Computed properties of Rb2SF4Cl2 (I4/m)

Rb2SF4Cl2 was derived from Cs2SeF4Cl2 (I4/m; itself a constructed crystal) by replacing Se by S, then replacing Cs by Rb.

How was it computed?
Structure relaxed by PBEsol in our DFT code. Also run on that structure: G0W0@r2SCAN (VASP). Relaxed separately: the hybrid HSE06 (VASP).

Computing times, on virtual CPUs of a shared AMD EPYC server
Method | k-points | One run
PBEsol (our DFT code) | 5×5×5 | 18 s on 1 CPU
r2SCAN (GPAW) | 5×5×5 | not given
mBEEF (VASP) | 5×5×5 | not given
HSE06 (VASP) | 3×3×3 | not given
HSE03 (VASP) | 3×3×3 | not given
G0W0@r2SCAN (VASP) | 4×4×4 | not given
evGW0@r2SCAN (VASP) | 2×2×2 | not given
G0W0+BSE (VASP) | 5×5×5 | not given
One run is the wall time to compute the 9-atom cell from scratch, at fixed geometry with those k-points, plus any analysis of its bands, orbitals and charges, which differs between methods. Semilocal runs correct the energies, forces and stresses of HSE06 (VASP) and HSE03 (VASP) for a coarse k-mesh, and a single run's time leaves them out. The time of a method with +BSE in its name includes its semilocal bands and screening, but not the run whose gap it borrows.

The relaxed crystal lies within 0.1 Å of the higher symmetry I4/mmm. In a test of crystals so near a higher symmetry, about one in twenty had stopped over 1 meV per atom short of its minimum. The G0W0@r2SCAN gap is rough, as its basis and k-mesh aren't fully converged. The formation energy's elemental references include the S8 molecule. The HSE06 k-mesh is coarse, which can put its gap about 0.05 eV off.

What does the calculation predict?
Property | PBEsol | G0W0@r2SCAN | HSE06
Band gap (eV) | 2.24 | 4.62 | 3.09
Formation energy (eV/atom) | −1.809 | n/a | −1.730
Volume per atom (Å³) | 24.07 | n/a | 24.83
Mean static permittivity | 11.4 | n/a | n/a

In PBEsol the gap is direct; the valence edge is mainly Cl p, F p and S s; the conduction edge is mainly S p and Cl p. The self-consistent evGW0@r2SCAN in the program VASP gives a band gap of 4.92 eV. Local-orbital LDA in the program CP2K has no result, as its relaxation didn't settle in 14 steps. Local-orbital optB88-vdW in the program SIESTA has no result, as it relaxes the parent to another structure. Excitons were added by the Bethe-Salpeter equation (G0W0+BSE, in VASP), on r2SCAN bands moved rigidly to the gap of G0W0@r2SCAN. In tests, such excitons' binding energies lay 10 to 90% above those of published calculations. The ions are held still. In a polar crystal their screening weakens the real binding, at times severalfold if it is well under 1 eV. The equation's k-mesh and limited bands can put its refractive index 5% off, or 10% near the absorption edge. Too narrow a borrowed gap puts the excitons too low by as much, and an index too high. In G0W0+BSE, the lowest direct exciton's binding energy is 1.37 eV, the lowest bright exciton's energy is 3.25 eV and the mean refractive index at 589 nm is 1.75. The binding energy counts from the smallest direct gap, and that exciton is bright.

What is known of its stability?
At 0 K, PBEsol finds a vibration that is very soft or unstable.

Where are the atoms?
The crystal is tetragonal (I4/m). Its primitive cell in extended XYZ format, in Å:
9
Lattice="-3.417 3.417 4.638 3.417 -3.417 4.638 3.417 3.417 -4.638" pbc="T T T"
F 0.029 1.823 0
F 3.388 1.594 4.638
F -1.594 3.388 4.638
F 5.011 0.029 0
Cl 0 0 6.889
Cl 0 0 2.387
S 0 0 0
Rb 3.417 0 2.319
Rb 0 3.417 2.319